Relaxed structures: Cmcm TiSi2(010) on Pmc21 AlGaN2(010) [wurtzite (10-10)]

6 cells of TiSi2(010) on 5 of AlGaN2(010), with [10-1] along [001]; the film is strained by +4.6% and +1.4% in the plane and −1.4% along its normal. The learned potential PET-MAD placed the film on the substrate, for up to three pairs of terminations. DFT then relaxed up to 6 Å on each side of the interface, with the rest of the substrate held and the rest of the film rigid, and the same atoms of each slab alone.

The interface (40 Al, 40 Ga, 80 N, 48 Si and 24 Ti atoms), relaxed in r2SCAN+rVV10:
232
Lattice="0 5.0877 0 -15.7073 0 0 0 0 46.08" pbc="T T F"
N -12.566 1.965 6.518
N -9.424 1.965 6.518
N -6.283 1.965 6.518
N -3.141 1.965 6.518
N 0 1.965 6.518
Ga -12.566 0.17 6.732
Ga -9.425 0.17 6.732
Ga -6.283 0.17 6.732
Ga -3.142 0.17 6.732
Ga 0 0.17 6.732
Al -14.135 2.531 7.281
Al -10.994 2.531 7.281
Al -7.853 2.531 7.281
Al -4.711 2.531 7.281
Al -1.57 2.531 7.281
N -14.136 4.422 7.387
N -10.995 4.422 7.387
N -7.853 4.422 7.387
N -4.712 4.422 7.387
N -1.57 4.422 7.387
N -14.137 1.895 9.122
N -10.995 1.895 9.122
N -7.854 1.895 9.122
N -4.713 1.895 9.122
N -1.571 1.895 9.122
Al -14.136 0.012 9.206
Al -10.995 0.012 9.206
Al -7.854 0.012 9.206
Al -4.712 0.012 9.206
Al -1.571 0.012 9.206
Ga -12.566 2.53 10.05
Ga -9.425 2.53 10.05
Ga -6.283 2.53 10.05
Ga -3.142 2.53 10.05
Ga -0.001 2.53 10.05
N -12.566 4.499 10.032
N -9.425 4.499 10.032
N -6.283 4.499 10.032
N -3.142 4.499 10.032
N 0 4.499 10.032
Ga -12.566 0.002 11.89
Ga -9.424 0.002 11.89
Ga -6.283 0.002 11.89
Ga -3.142 0.002 11.89
Ga 0 0.002 11.89
N -12.566 1.963 11.919
N -9.424 1.963 11.919
N -6.283 1.963 11.919
N -3.142 1.963 11.919
N 0 1.963 11.919
Al -14.137 2.544 12.791
Al -10.995 2.544 12.791
Al -7.854 2.544 12.791
Al -4.712 2.544 12.791
Al -1.571 2.544 12.791
N -14.137 4.433 12.828
N -10.995 4.433 12.828
N -7.854 4.433 12.828
N -4.712 4.433 12.828
N -1.571 4.433 12.828
Al -14.137 0 14.593
Al -10.995 0 14.593
Al -7.854 0 14.593
Al -4.712 0 14.593
Al -1.571 0 14.593
N -14.137 1.889 14.556
N -10.995 1.889 14.556
N -7.854 1.889 14.556
N -4.712 1.889 14.556
N -1.571 1.889 14.556
Ga -12.566 2.546 15.494
Ga -9.424 2.546 15.494
Ga -6.283 2.546 15.494
Ga -3.142 2.546 15.494
Ga 0 2.546 15.494
N -12.566 4.507 15.465
N -9.424 4.507 15.465
N -6.283 4.507 15.465
N -3.142 4.507 15.465
N 0 4.507 15.465
Ga -12.566 0.002 17.325
Ga -9.424 0.002 17.325
Ga -6.283 0.002 17.325
Ga -3.142 0.002 17.325
Ga 0 0.002 17.325
N -12.566 1.963 17.354
N -9.424 1.963 17.354
N -6.283 1.963 17.354
N -3.142 1.963 17.354
N 0 1.963 17.354
Al -14.137 2.544 18.226
Al -10.995 2.544 18.226
Al -7.854 2.544 18.226
Al -4.712 2.544 18.226
Al -1.571 2.544 18.226
N -14.137 4.433 18.263
N -10.995 4.433 18.263
N -7.854 4.433 18.263
N -4.712 4.433 18.263
N -1.571 4.433 18.263
Al -14.137 0 20.028
Al -10.995 0 20.028
Al -7.854 0 20.028
Al -4.712 0 20.028
Al -1.571 0 20.028
N -14.137 1.889 19.991
N -10.995 1.889 19.991
N -7.854 1.889 19.991
N -4.712 1.889 19.991
N -1.571 1.889 19.991
Ga -12.566 2.546 20.929
Ga -9.424 2.546 20.929
Ga -6.283 2.546 20.929
Ga -3.142 2.546 20.929
Ga 0 2.546 20.929
N -12.566 4.507 20.9
N -9.424 4.507 20.9
N -6.283 4.507 20.9
N -3.142 4.507 20.9
N 0 4.507 20.9
Ga -3.142 0.007 22.75
N -3.138 1.958 22.75
Ga -6.279 0.004 22.754
Ga -0.001 0.005 22.752
N -15.704 1.959 22.761
N -12.554 1.958 22.791
N -9.436 1.958 22.787
N -6.285 1.957 22.759
Ga -12.554 5.081 22.796
Ga -9.439 5.083 22.79
Al -14.138 2.536 23.64
Al -7.852 2.539 23.633
Al -4.707 2.541 23.6
Al -1.572 2.547 23.606
Al -10.992 2.529 23.703
N -14.154 4.425 23.713
N -7.841 4.427 23.7
N -4.705 4.425 23.697
N -1.575 4.432 23.691
N -10.995 4.429 23.812
N -4.687 1.857 25.313
N -1.589 1.877 25.326
N -14.168 1.865 25.376
N -7.818 1.871 25.364
Al -1.596 0.011 25.455
N -10.987 1.868 25.473
Al -14.205 5.079 25.484
Al -7.796 5.086 25.466
Al -4.685 5.081 25.47
Al -10.992 5.066 25.643
Ga -6.228 2.481 26.295
Ga -3.15 2.487 26.294
Ga -0.036 2.487 26.321
Ga -12.607 2.463 26.426
Ga -9.371 2.461 26.439
N -6.224 4.49 26.392
N -3.135 4.497 26.393
N -0.078 4.498 26.417
N -12.691 4.489 26.451
N -9.293 4.484 26.46
Si -8.757 4.649 28.249
Si -6.239 4.743 28.22
Si -2.947 4.743 28.204
Si -0.414 4.705 28.233
Si -13.17 4.688 28.254
Si -3.179 2.047 28.589
Si -0.452 2.01 28.589
Si -5.867 2.053 28.574
Si -8.499 1.934 28.653
Si -13.52 2.139 28.666
Si -11.039 2.061 28.805
Si -10.988 4.563 29.022
Ti -4.519 0.634 30.279
Ti -1.792 3.359 30.315
Ti -14.88 0.712 30.401
Ti -7.14 3.318 30.397
Ti -9.677 0.798 30.686
Ti -12.355 3.284 30.704
Si -1.833 0.772 31.017
Si -4.476 3.232 31.01
Si -7.084 0.738 31.061
Si -14.938 3.29 31.073
Si -9.725 3.328 31.149
Si -12.303 0.738 31.15
Si -5.77 2.007 32.622
Si -0.549 2.024 32.626
Si -3.163 4.558 32.584
Si -11.012 2.024 32.745
Si -13.651 4.569 32.718
Si -8.376 4.563 32.712
Ti -13.634 2.021 33.211
Ti -8.398 2.021 33.211
Ti -3.162 2.021 33.211
Ti -11.016 4.565 33.211
Ti -5.78 4.565 33.211
Ti -0.544 4.565 33.211
Si -12.328 0.749 35.189
Si -7.092 0.749 35.189
Si -1.856 0.749 35.189
Si -14.944 0.75 35.173
Si -9.708 0.75 35.173
Si -4.472 0.75 35.173
Si -14.945 3.293 35.189
Si -12.326 3.294 35.173
Si -9.71 3.293 35.189
Si -7.09 3.294 35.173
Si -4.474 3.293 35.189
Si -1.854 3.294 35.173
Ti -11.02 2.019 37.134
Ti -5.784 2.019 37.134
Ti -0.548 2.019 37.134
Ti -13.637 4.563 37.134
Ti -8.402 4.563 37.134
Ti -3.166 4.563 37.134
Si -13.634 2.023 37.728
Si -8.399 2.023 37.728
Si -3.163 2.023 37.728
Si -11.017 4.567 37.728
Si -5.781 4.567 37.728
Si -0.545 4.567 37.728
Si -14.939 0.75 39.435
Si -9.704 0.75 39.435
Si -4.468 0.75 39.435
Si -12.322 3.294 39.435
Si -7.086 3.294 39.435
Si -1.85 3.294 39.435
Ti -12.323 0.75 39.589
Ti -7.088 0.75 39.589
Ti -1.852 0.75 39.589
Ti -14.941 3.294 39.589
Ti -9.706 3.294 39.589
Ti -4.47 3.294 39.589

The strained slab of Cmcm TiSi2(010) alone (48 Si and 24 Ti atoms), relaxed in r2SCAN+rVV10:
72
Lattice="0 5.0877 0 -15.7073 0 0 0 0 25.6" pbc="T T F"
Si -13.61 1.98 7.25
Si -10.999 1.981 7.205
Si -5.761 1.98 7.205
Si -0.525 1.979 7.205
Si -13.61 4.521 7.205
Si -8.374 4.521 7.205
Si -3.14 4.522 7.205
Si -8.374 1.981 7.251
Si -3.14 1.979 7.251
Si -10.998 4.521 7.251
Si -5.761 4.522 7.251
Si -0.525 4.522 7.252
Ti -14.922 0.707 9.284
Ti -9.687 0.707 9.284
Ti -4.451 0.707 9.285
Ti -12.304 3.251 9.289
Ti -7.068 3.251 9.288
Ti -1.833 3.251 9.287
Si -12.304 0.707 9.708
Si -7.069 0.707 9.708
Si -1.833 0.707 9.708
Si -14.922 3.251 9.708
Si -9.686 3.251 9.709
Si -4.45 3.251 9.708
Si -10.995 1.979 11.348
Si -5.759 1.979 11.348
Si -0.523 1.979 11.348
Si -13.613 4.523 11.348
Si -8.377 4.523 11.348
Si -3.142 4.523 11.348
Ti -13.613 1.979 11.937
Ti -8.377 1.979 11.937
Ti -3.141 1.979 11.937
Ti -10.995 4.523 11.937
Ti -5.759 4.523 11.937
Ti -0.523 4.523 11.937
Si -14.923 0.709 13.899
Si -12.307 0.708 13.915
Si -9.687 0.709 13.899
Si -7.071 0.708 13.915
Si -4.451 0.709 13.899
Si -1.835 0.708 13.915
Si -14.925 3.251 13.915
Si -12.305 3.253 13.899
Si -9.689 3.251 13.915
Si -7.069 3.253 13.899
Si -4.453 3.251 13.915
Si -1.833 3.253 13.899
Ti -10.999 1.977 15.86
Ti -5.763 1.977 15.86
Ti -0.527 1.977 15.86
Ti -13.617 4.521 15.86
Ti -8.381 4.521 15.86
Ti -3.145 4.521 15.86
Si -13.614 1.982 16.453
Si -8.378 1.982 16.453
Si -3.142 1.982 16.453
Si -10.996 4.526 16.453
Si -5.76 4.526 16.453
Si -0.524 4.526 16.453
Si -14.918 0.708 18.161
Si -9.683 0.708 18.161
Si -4.447 0.708 18.161
Si -12.301 3.252 18.161
Si -7.065 3.252 18.161
Si -1.829 3.252 18.161
Ti -12.303 0.709 18.315
Ti -7.067 0.709 18.315
Ti -1.831 0.709 18.315
Ti -14.92 3.253 18.315
Ti -9.685 3.253 18.315
Ti -4.449 3.253 18.315

The interface (40 Al, 40 Ga, 80 N, 48 Si and 24 Ti atoms), relaxed in r2SCAN+rVV10:
232
Lattice="0 5.0877 0 -15.7073 0 0 0 0 48" pbc="T T F"
N -12.566 1.965 7.281
N -9.424 1.965 7.281
N -6.283 1.965 7.281
N -3.141 1.965 7.281
N 0 1.965 7.281
Ga -12.566 0.17 7.494
Ga -9.425 0.17 7.494
Ga -6.283 0.17 7.494
Ga -3.142 0.17 7.494
Ga 0 0.17 7.494
Al -14.135 2.531 8.043
Al -10.994 2.531 8.043
Al -7.853 2.531 8.043
Al -4.711 2.531 8.043
Al -1.57 2.531 8.043
N -14.136 4.422 8.149
N -10.995 4.422 8.149
N -7.853 4.422 8.149
N -4.712 4.422 8.149
N -1.57 4.422 8.149
N -14.137 1.895 9.885
N -10.995 1.895 9.885
N -7.854 1.895 9.885
N -4.713 1.895 9.885
N -1.571 1.895 9.885
Al -14.136 0.012 9.969
Al -10.995 0.012 9.969
Al -7.854 0.012 9.969
Al -4.712 0.012 9.969
Al -1.571 0.012 9.969
Ga -12.566 2.53 10.812
Ga -9.425 2.53 10.812
Ga -6.283 2.53 10.812
Ga -3.142 2.53 10.812
Ga -0.001 2.53 10.812
N -12.566 4.499 10.794
N -9.425 4.499 10.794
N -6.283 4.499 10.794
N -3.142 4.499 10.794
N 0 4.499 10.794
Ga -12.566 0.002 12.652
Ga -9.424 0.002 12.652
Ga -6.283 0.002 12.652
Ga -3.142 0.002 12.652
Ga 0 0.002 12.652
N -12.566 1.963 12.681
N -9.424 1.963 12.681
N -6.283 1.963 12.681
N -3.142 1.963 12.681
N 0 1.963 12.681
Al -14.137 2.544 13.553
Al -10.995 2.544 13.553
Al -7.854 2.544 13.553
Al -4.712 2.544 13.553
Al -1.571 2.544 13.553
N -14.137 4.433 13.59
N -10.995 4.433 13.59
N -7.854 4.433 13.59
N -4.712 4.433 13.59
N -1.571 4.433 13.59
N -14.137 1.889 15.318
N -10.995 1.889 15.318
N -7.854 1.889 15.318
N -4.712 1.889 15.318
N -1.571 1.889 15.318
Al -14.137 0 15.356
Al -10.995 0 15.356
Al -7.854 0 15.356
Al -4.712 0 15.356
Al -1.571 0 15.356
N -12.566 4.507 16.228
N -9.424 4.507 16.228
N -6.283 4.507 16.228
N -3.142 4.507 16.228
N 0 4.507 16.228
Ga -12.566 2.546 16.257
Ga -9.424 2.546 16.257
Ga -6.283 2.546 16.257
Ga -3.142 2.546 16.257
Ga 0 2.546 16.257
Ga -12.566 0.002 18.087
Ga -9.424 0.002 18.087
Ga -6.283 0.002 18.087
Ga -3.142 0.002 18.087
Ga 0 0.002 18.087
N -12.566 1.963 18.116
N -9.424 1.963 18.116
N -6.283 1.963 18.116
N -3.142 1.963 18.116
N 0 1.963 18.116
Al -14.137 2.544 18.988
Al -10.995 2.544 18.988
Al -7.854 2.544 18.988
Al -4.712 2.544 18.988
Al -1.571 2.544 18.988
N -14.137 4.433 19.026
N -10.995 4.433 19.026
N -7.854 4.433 19.026
N -4.712 4.433 19.026
N -1.571 4.433 19.026
Al -14.137 0 20.791
Al -10.995 0 20.791
Al -7.854 0 20.791
Al -4.712 0 20.791
Al -1.571 0 20.791
N -14.137 1.889 20.753
N -10.995 1.889 20.753
N -7.854 1.889 20.753
N -4.712 1.889 20.753
N -1.571 1.889 20.753
Ga -12.566 2.546 21.692
Ga -9.424 2.546 21.692
Ga -6.283 2.546 21.692
Ga -3.142 2.546 21.692
Ga 0 2.546 21.692
N -12.566 4.507 21.663
N -9.424 4.507 21.663
N -6.283 4.507 21.663
N -3.142 4.507 21.663
N 0 4.507 21.663
Ga -6.281 0.008 23.507
Ga -3.142 0.004 23.518
Ga -0.002 0.008 23.507
N -15.703 1.963 23.538
N -6.287 1.963 23.537
N -3.142 1.961 23.543
Ga -12.561 5.084 23.535
Ga -9.428 5.084 23.535
N -12.559 1.957 23.552
N -9.431 1.957 23.552
Al -14.136 2.545 24.408
Al -10.995 2.533 24.439
Al -7.854 2.544 24.408
Al -4.713 2.55 24.407
Al -1.57 2.551 24.407
N -4.72 4.436 24.434
N -1.563 4.436 24.433
N -14.146 4.432 24.453
N -10.995 4.425 24.505
N -7.844 4.432 24.452
N -14.154 1.872 26.17
N -10.995 1.853 26.206
N -7.836 1.871 26.169
N -4.735 1.876 26.156
N -1.549 1.877 26.156
Al -14.21 5.08 26.221
Al -7.78 5.079 26.221
Al -4.73 5.084 26.207
Al -1.553 5.084 26.206
Al -10.995 5.051 26.296
N -3.141 4.459 26.971
Ga -6.282 2.576 27.091
Ga -0.002 2.577 27.091
N -12.637 4.457 27.109
N -9.353 4.457 27.109
N -6.236 4.498 27.142
N -0.047 4.499 27.142
Ga -12.585 2.445 27.182
Ga -9.404 2.445 27.183
Ga -3.142 2.415 27.168
Si -3.14 4.58 28.733
Si -13.28 4.589 28.824
Si -8.709 4.586 28.823
Si -10.996 1.966 29.374
Ti -6.025 4.522 29.379
Ti -0.256 4.511 29.378
Si -5.781 1.967 29.489
Si -0.498 1.96 29.489
Ti -13.511 2 29.755
Ti -8.481 1.995 29.755
Ti -3.139 1.982 29.758
Ti -10.995 4.536 29.929
Si -14.897 0.665 31.623
Si -7.093 0.669 31.627
Si -4.456 0.669 31.623
Si -1.824 0.67 31.625
Si -14.906 3.262 31.622
Si -7.08 3.265 31.614
Si -4.47 3.258 31.606
Si -1.809 3.261 31.606
Si -12.305 0.707 31.746
Si -9.681 0.708 31.742
Si -12.305 3.255 31.736
Si -9.687 3.255 31.739
Ti -5.766 1.974 33.6
Ti -0.512 1.967 33.601
Ti -10.994 1.977 33.72
Ti -13.622 4.518 33.706
Ti -8.366 4.524 33.706
Ti -3.141 4.519 33.663
Si -13.612 1.976 34.232
Si -8.376 1.976 34.232
Si -3.14 1.976 34.232
Si -10.994 4.52 34.232
Si -5.758 4.52 34.232
Si -0.522 4.52 34.232
Si -14.919 0.702 35.789
Si -9.684 0.702 35.789
Si -4.448 0.702 35.789
Si -12.301 3.246 35.789
Si -7.066 3.246 35.789
Si -1.83 3.246 35.789
Ti -12.302 0.701 36.339
Ti -7.066 0.701 36.339
Ti -1.83 0.701 36.339
Ti -14.92 3.245 36.339
Ti -9.684 3.245 36.339
Ti -4.448 3.245 36.339
Si -13.61 1.975 38.349
Si -10.99 1.976 38.329
Si -8.374 1.975 38.349
Si -5.754 1.976 38.329
Si -3.138 1.975 38.349
Si -0.518 1.976 38.329
Si -13.607 4.519 38.329
Si -10.992 4.519 38.349
Si -8.372 4.519 38.329
Si -5.756 4.519 38.349
Si -3.136 4.519 38.329
Si -0.52 4.519 38.349
Ti -14.922 0.697 40.295
Ti -9.686 0.697 40.295
Ti -4.45 0.697 40.295
Ti -12.304 3.24 40.295
Ti -7.068 3.24 40.295
Ti -1.833 3.24 40.295
Si -12.303 0.695 40.808
Si -7.067 0.695 40.808
Si -1.831 0.695 40.808
Si -14.921 3.239 40.808
Si -9.685 3.239 40.808
Si -4.449 3.239 40.808

The strained slab of Cmcm TiSi2(010) alone (48 Si and 24 Ti atoms), relaxed in r2SCAN+rVV10:
72
Lattice="0 5.0877 0 -15.7073 0 0 0 0 25.6" pbc="T T F"
Si -10.992 1.978 7.084
Si -5.756 1.978 7.084
Si -0.52 1.979 7.084
Si -13.61 4.522 7.084
Si -8.374 4.522 7.084
Si -3.138 4.522 7.084
Ti -13.609 1.979 7.51
Ti -8.374 1.979 7.51
Ti -3.138 1.979 7.51
Ti -10.992 4.523 7.51
Ti -5.756 4.522 7.51
Ti -0.52 4.523 7.51
Si -14.919 0.707 9.466
Si -12.301 0.707 9.463
Si -9.683 0.707 9.467
Si -7.065 0.707 9.462
Si -4.448 0.707 9.467
Si -1.83 0.707 9.463
Si -14.919 3.251 9.462
Si -12.301 3.251 9.467
Si -9.683 3.251 9.463
Si -7.066 3.251 9.466
Si -4.447 3.251 9.463
Si -1.83 3.251 9.467
Ti -10.992 1.979 11.447
Ti -5.756 1.979 11.447
Ti -0.521 1.979 11.447
Ti -13.61 4.523 11.447
Ti -8.374 4.523 11.447
Ti -3.139 4.523 11.447
Si -13.611 1.98 12.023
Si -8.375 1.98 12.023
Si -3.139 1.98 12.023
Si -10.993 4.523 12.023
Si -5.757 4.523 12.023
Si -0.521 4.523 12.023
Si -14.918 0.706 13.58
Si -9.682 0.706 13.58
Si -4.447 0.706 13.58
Si -12.3 3.25 13.58
Si -7.064 3.25 13.58
Si -1.829 3.25 13.58
Ti -12.3 0.705 14.13
Ti -7.065 0.705 14.13
Ti -1.829 0.705 14.13
Ti -14.918 3.249 14.13
Ti -9.682 3.249 14.13
Ti -4.447 3.249 14.13
Si -13.608 1.979 16.14
Si -10.988 1.979 16.12
Si -8.373 1.979 16.14
Si -5.753 1.979 16.12
Si -3.137 1.979 16.14
Si -0.517 1.979 16.12
Si -13.606 4.523 16.12
Si -10.99 4.523 16.14
Si -8.37 4.523 16.12
Si -5.755 4.523 16.14
Si -3.135 4.523 16.12
Si -0.519 4.523 16.14
Ti -14.921 0.7 18.086
Ti -9.685 0.7 18.086
Ti -4.449 0.7 18.086
Ti -12.303 3.244 18.086
Ti -7.067 3.244 18.086
Ti -1.831 3.244 18.086
Si -12.302 0.699 18.599
Si -7.066 0.699 18.599
Si -1.83 0.699 18.599
Si -14.92 3.243 18.599
Si -9.684 3.243 18.599
Si -4.448 3.243 18.599

The interface (40 Al, 40 Ga, 80 N, 48 Si and 24 Ti atoms), relaxed in r2SCAN+rVV10:
232
Lattice="0 5.0877 0 -15.7073 0 0 0 0 46.08" pbc="T T F"
N -12.566 1.965 6.545
N -9.424 1.965 6.545
N -6.283 1.965 6.545
N -3.141 1.965 6.545
N 0 1.965 6.545
Ga -12.566 0.17 6.759
Ga -9.425 0.17 6.759
Ga -6.283 0.17 6.759
Ga -3.142 0.17 6.759
Ga 0 0.17 6.759
Al -14.135 2.531 7.307
Al -10.994 2.531 7.307
Al -7.853 2.531 7.307
Al -4.711 2.531 7.307
Al -1.57 2.531 7.307
N -14.136 4.422 7.414
N -10.995 4.422 7.414
N -7.853 4.422 7.414
N -4.712 4.422 7.414
N -1.57 4.422 7.414
N -14.137 1.895 9.149
N -10.995 1.895 9.149
N -7.854 1.895 9.149
N -4.713 1.895 9.149
N -1.571 1.895 9.149
Al -14.136 0.012 9.233
Al -10.995 0.012 9.233
Al -7.854 0.012 9.233
Al -4.712 0.012 9.233
Al -1.571 0.012 9.233
Ga -12.566 2.53 10.077
Ga -9.425 2.53 10.077
Ga -6.283 2.53 10.077
Ga -3.142 2.53 10.077
Ga -0.001 2.53 10.077
N -12.566 4.499 10.058
N -9.425 4.499 10.058
N -6.283 4.499 10.058
N -3.142 4.499 10.058
N 0 4.499 10.058
Ga -12.566 0.002 11.916
Ga -9.424 0.002 11.916
Ga -6.283 0.002 11.916
Ga -3.142 0.002 11.916
Ga 0 0.002 11.916
N -12.566 1.963 11.945
N -9.424 1.963 11.945
N -6.283 1.963 11.945
N -3.142 1.963 11.945
N 0 1.963 11.945
Al -14.137 2.544 12.817
Al -10.995 2.544 12.817
Al -7.854 2.544 12.817
Al -4.712 2.544 12.817
Al -1.571 2.544 12.817
N -14.137 4.433 12.855
N -10.995 4.433 12.855
N -7.854 4.433 12.855
N -4.712 4.433 12.855
N -1.571 4.433 12.855
Al -14.137 0 14.62
Al -10.995 0 14.62
Al -7.854 0 14.62
Al -4.712 0 14.62
Al -1.571 0 14.62
N -14.137 1.889 14.583
N -10.995 1.889 14.583
N -7.854 1.889 14.583
N -4.712 1.889 14.583
N -1.571 1.889 14.583
Ga -12.566 2.546 15.521
Ga -9.424 2.546 15.521
Ga -6.283 2.546 15.521
Ga -3.142 2.546 15.521
Ga 0 2.546 15.521
N -12.566 4.507 15.492
N -9.424 4.507 15.492
N -6.283 4.507 15.492
N -3.142 4.507 15.492
N 0 4.507 15.492
Ga -12.566 0.002 17.352
Ga -9.424 0.002 17.352
Ga -6.283 0.002 17.352
Ga -3.142 0.002 17.352
Ga 0 0.002 17.352
N -12.566 1.963 17.381
N -9.424 1.963 17.381
N -6.283 1.963 17.381
N -3.142 1.963 17.381
N 0 1.963 17.381
Al -14.137 2.544 18.253
Al -10.995 2.544 18.253
Al -7.854 2.544 18.253
Al -4.712 2.544 18.253
Al -1.571 2.544 18.253
N -14.137 4.433 18.29
N -10.995 4.433 18.29
N -7.854 4.433 18.29
N -4.712 4.433 18.29
N -1.571 4.433 18.29
N -14.137 1.889 20.018
N -10.995 1.889 20.018
N -7.854 1.889 20.018
N -4.712 1.889 20.018
N -1.571 1.889 20.018
Al -14.137 0 20.055
Al -10.995 0 20.055
Al -7.854 0 20.055
Al -4.712 0 20.055
Al -1.571 0 20.055
N -12.566 4.507 20.927
N -9.424 4.507 20.927
N -6.283 4.507 20.927
N -3.142 4.507 20.927
N 0 4.507 20.927
Ga -12.566 2.546 20.956
Ga -9.424 2.546 20.956
Ga -6.283 2.546 20.956
Ga -3.142 2.546 20.956
Ga 0 2.546 20.956
Ga -6.285 0.001 22.788
N -9.437 1.947 22.807
N -3.134 1.948 22.811
N -12.568 1.953 22.797
N -6.286 1.96 22.804
N -0.009 1.954 22.801
Ga -12.563 5.085 22.782
Ga -9.436 5.075 22.794
Ga -3.135 5.075 22.799
Ga -0.01 5.085 22.784
Al -14.142 2.56 23.645
Al -11.009 2.518 23.673
Al -7.863 2.542 23.66
Al -4.71 2.543 23.662
Al -1.565 2.518 23.686
N -14.138 4.441 23.688
N -11.005 4.405 23.745
N -7.86 4.427 23.72
N -4.715 4.429 23.725
N -1.565 4.407 23.754
Al -14.137 0.041 25.448
N -11.034 1.808 25.442
N -14.144 1.911 25.378
N -7.866 1.881 25.412
N -4.717 1.883 25.413
N -1.549 1.811 25.469
Al -11.034 4.996 25.548
Al -7.855 5.085 25.495
Al -4.728 5.087 25.505
Al -1.535 4.997 25.56
Ga -9.462 2.412 26.338
Ga -3.138 2.424 26.349
Ga -15.67 2.545 26.4
Ga -12.609 2.543 26.388
Ga -6.29 2.624 26.368
N -9.411 4.394 26.393
N -3.166 4.403 26.394
N -15.62 4.512 26.401
N -12.647 4.521 26.403
N -6.298 4.632 26.398
Ti -14.112 4.034 28.239
Ti -9.001 4.006 28.345
Ti -6.373 0.788 28.364
Ti -3.46 4.066 28.373
Ti -11.591 1.234 28.484
Ti -1.027 1.255 28.527
Si -14.156 1.44 28.784
Si -8.947 1.4 28.807
Si -3.722 1.47 28.839
Si -6.173 3.407 28.827
Si -11.511 3.77 28.97
Si -1.001 3.788 28.985
Si -15.376 0.022 30.434
Si -4.967 5.019 30.413
Si -10.188 0.033 30.474
Si -7.572 2.44 30.473
Si -12.835 2.518 30.484
Si -2.37 2.56 30.505
Ti -2.355 0.021 31.079
Ti -15.418 2.543 31.08
Ti -10.176 2.546 31.072
Ti -4.956 2.481 31.087
Ti -7.571 5.009 31.086
Ti -12.822 5.066 31.077
Si -6.279 1.22 33.033
Si -11.507 1.256 33.035
Si -1.034 1.255 33.035
Si -14.124 3.797 33.032
Si -8.888 3.784 33.037
Si -6.268 3.773 33.049
Si -3.654 3.798 33.034
Si -14.125 1.25 33.056
Si -8.877 1.231 33.05
Si -3.665 1.24 33.057
Si -11.511 3.801 33.054
Si -1.042 3.797 33.051
Ti -12.818 2.516 35.008
Ti -7.582 2.516 35.008
Ti -2.346 2.516 35.008
Ti -15.436 5.06 35.008
Ti -10.2 5.06 35.008
Ti -4.964 5.06 35.008
Si -15.434 2.516 35.587
Si -10.198 2.516 35.587
Si -4.963 2.516 35.587
Si -12.816 5.06 35.587
Si -7.58 5.06 35.587
Si -2.345 5.06 35.587
Si -11.507 1.242 37.2
Si -6.272 1.242 37.2
Si -1.036 1.242 37.2
Si -14.125 3.786 37.2
Si -8.889 3.786 37.2
Si -3.654 3.786 37.2
Ti -14.126 1.241 37.653
Ti -8.89 1.241 37.653
Ti -3.654 1.241 37.653
Ti -11.508 3.785 37.653
Ti -6.272 3.785 37.653
Ti -1.036 3.785 37.653
Si -12.813 2.512 39.64
Si -7.577 2.512 39.64
Si -2.341 2.512 39.64
Si -15.431 5.056 39.64
Si -10.195 5.056 39.64
Si -4.959 5.056 39.64
Si -15.441 2.515 39.66
Si -10.205 2.515 39.66
Si -4.969 2.515 39.66
Si -12.823 5.058 39.66
Si -7.587 5.058 39.66
Si -2.351 5.058 39.66

The strained slab of Cmcm TiSi2(010) alone (48 Si and 24 Ti atoms), relaxed in r2SCAN+rVV10:
72
Lattice="0 5.0877 0 -15.7073 0 0 0 0 25.6" pbc="T T F"
Ti -11.535 1.15 7.224
Ti -6.3 1.15 7.224
Ti -1.064 1.15 7.224
Ti -14.153 3.694 7.224
Ti -8.917 3.694 7.224
Ti -3.682 3.694 7.224
Si -14.153 1.15 7.349
Si -8.918 1.15 7.349
Si -3.682 1.15 7.349
Si -11.535 3.694 7.349
Si -6.3 3.694 7.349
Si -1.064 3.694 7.349
Si -12.844 2.422 9.083
Si -7.609 2.422 9.083
Si -2.373 2.422 9.083
Si -15.462 4.966 9.083
Si -10.226 4.966 9.083
Si -4.991 4.966 9.083
Ti -15.462 2.422 9.722
Ti -10.226 2.422 9.722
Ti -4.99 2.422 9.722
Ti -12.844 4.966 9.722
Ti -7.608 4.966 9.722
Ti -2.373 4.966 9.722
Si -14.153 1.15 11.701
Si -11.535 1.15 11.676
Si -8.917 1.15 11.701
Si -6.299 1.15 11.676
Si -3.681 1.15 11.701
Si -1.064 1.15 11.676
Si -14.153 3.694 11.676
Si -11.535 3.694 11.701
Si -8.917 3.694 11.676
Si -6.299 3.694 11.701
Si -3.682 3.694 11.676
Si -1.064 3.694 11.701
Ti -12.844 2.422 13.657
Ti -7.609 2.422 13.657
Ti -2.373 2.422 13.657
Ti -15.462 4.966 13.657
Ti -10.227 4.966 13.657
Ti -4.991 4.966 13.657
Si -15.46 2.421 14.235
Si -10.225 2.421 14.235
Si -4.989 2.421 14.235
Si -12.843 4.965 14.235
Si -7.607 4.965 14.235
Si -2.371 4.965 14.235
Si -11.534 1.147 15.848
Si -6.298 1.147 15.848
Si -1.062 1.147 15.848
Si -14.152 3.691 15.848
Si -8.916 3.691 15.848
Si -3.68 3.691 15.848
Ti -14.152 1.147 16.302
Ti -8.916 1.147 16.302
Ti -3.681 1.147 16.302
Ti -11.534 3.69 16.302
Ti -6.299 3.69 16.302
Ti -1.063 3.69 16.302
Si -15.467 2.42 18.309
Si -12.839 2.418 18.289
Si -10.232 2.42 18.309
Si -7.604 2.418 18.289
Si -4.996 2.42 18.309
Si -2.368 2.418 18.289
Si -15.457 4.962 18.289
Si -12.85 4.964 18.309
Si -10.222 4.962 18.289
Si -7.614 4.964 18.309
Si -4.986 4.962 18.289
Si -2.378 4.964 18.309
